Relaxed surfaces of Hf2Ta2C3 (C2/m)

Miller indices refer to the conventional cell with roughly a = 10.8 Å, b = 3.2 Å, c = 5.5 Å, beta = 103.4°. A slab's termination, or an adsorbate's site, needn't be the most stable one. Unless it was free, the lattice is the bulk crystal's, which may come from another functional.

A (001) slab (9 C, 6 Hf and 6 Ta atoms), relaxed in r2SCAN:
21
Lattice="3.2255 0 0 1.6127 5.4106 0 0 0 29.4568" pbc="T T F"
Ta 3.225 2.297 7.635
C 1.613 3.626 7.977
Hf 3.225 5.177 8.668
C 3.225 1.289 9.381
Hf 1.613 2.749 10.221
C 3.225 4.335 10.734
Ta 3.225 0.259 11.3
Ta 3.225 3.632 12.829
C 1.613 4.988 13.389
Hf 1.613 1.129 13.991
C 3.225 2.613 14.728
Hf 1.613 4.097 15.466
C 1.613 0.239 16.067
Ta 3.225 1.595 16.628
Ta 3.225 4.968 18.157
C 3.225 0.892 18.723
Hf 1.613 2.477 19.235
C 3.225 3.938 20.076
Hf 3.225 0.05 20.789
C 1.613 1.601 21.48
Ta 3.225 2.93 21.822

A (31-1) slab (15 C, 10 Hf and 10 Ta atoms), relaxed in r2SCAN:
35
Lattice="6.3636 0 0 2.8002 6.3234 0 0 0 24.5066" pbc="T T F"
C 2.82 6.322 7.516
C 2.948 3.15 7.586
C 6.198 3.168 7.551
Hf 4.643 1.541 7.703
Ta 1.33 1.688 7.732
Hf 4.524 4.768 7.721
Ta 7.821 4.642 7.818
Ta 6.139 3.175 9.822
C 4.721 1.544 9.929
C 4.547 4.71 9.943
C 7.715 4.712 9.95
Hf 0.106 0.02 9.97
Hf 2.998 3.073 9.99
Ta 6.148 6.219 10.046
Ta 4.489 4.74 12.102
Hf 4.84 1.561 12.246
C 6.071 6.259 12.241
C 3.094 3.093 12.253
Hf 7.711 4.626 12.26
C 2.916 6.251 12.265
Ta 1.699 1.446 12.405
Hf 3.19 3.113 14.516
Hf 6.082 6.167 14.536
Ta 2.84 6.29 14.461
C 1.64 1.476 14.564
C 4.836 1.475 14.557
C 7.83 4.643 14.577
Ta 6.412 3.012 14.684
Ta 4.73 1.544 16.689
Hf 1.663 1.418 16.785
Ta 4.857 4.499 16.775
Hf 7.908 4.645 16.804
C 3.239 3.036 16.92
C 6.354 3.018 16.955
C 6.168 6.187 16.991

A (101) slab (15 C, 10 Hf and 10 Ta atoms), relaxed in r2SCAN:
35
Lattice="3.2255 0 0 0 13.2465 0 0 0 23.856" pbc="T T F"
C 1.613 1.754 7.473
C 1.613 8.245 7.474
C 1.613 11.634 7.52
Ta 0 3.092 7.646
Hf 0 10.065 7.582
Ta 0 6.908 7.681
Hf 0 0.004 7.839
C 0 3.34 9.718
Hf 1.613 5.02 9.721
C 0 6.68 9.705
Ta 1.613 1.844 9.786
C 0 10.018 9.771
Ta 1.613 11.497 9.76
Hf 1.613 8.354 9.909
Hf 0 0.075 11.866
C 1.613 1.724 11.928
C 1.613 5.039 11.936
Ta 0 6.521 11.897
C 1.613 11.656 11.921
Hf 0 3.374 11.99
Ta 0 10.174 11.959
Hf 1.613 8.341 13.947
C 0 0.109 14.138
Ta 1.613 1.605 14.07
Ta 1.613 5.198 14.096
C 0 6.677 14.085
Hf 1.613 11.676 14.135
C 0 10.016 14.151
Hf 0 3.445 16.017
Ta 0 0.357 16.21
Ta 0 9.787 16.175
C 1.613 5.061 16.336
Hf 0 6.63 16.274
C 1.613 1.695 16.383
C 1.613 8.45 16.382

A (201) slab (12 C, 8 Hf and 8 Ta atoms), relaxed in r2SCAN:
28
Lattice="3.2255 0 0 1.6127 8.5736 0 0 0 27.5561" pbc="T T F"
Ta 3.225 0.291 7.628
C 3.225 7.546 7.834
Hf 1.613 5.989 8.632
C 3.225 4.381 8.708
Hf 1.613 2.824 9.039
C 3.225 1.128 9.516
Ta 3.225 8.287 10.004
Ta 3.225 4.737 10.886
C 1.613 3.322 11.243
Hf 3.225 1.727 11.723
C 1.613 0.111 12.095
Hf 1.613 7.04 12.429
C 3.225 5.446 12.944
Ta 1.613 4.032 13.346
Ta 1.613 0.493 14.21
C 1.613 7.653 14.613
Hf 3.225 6.058 15.127
C 1.613 4.414 15.461
Hf 3.225 2.798 15.833
C 1.613 1.203 16.313
Ta 1.613 8.362 16.67
Ta 1.613 4.812 17.553
C 3.225 3.397 18.04
Hf 1.613 1.7 18.518
C 3.225 0.144 18.849
Hf 3.225 7.109 18.924
C 1.613 5.552 19.722
Ta 3.225 4.233 19.928
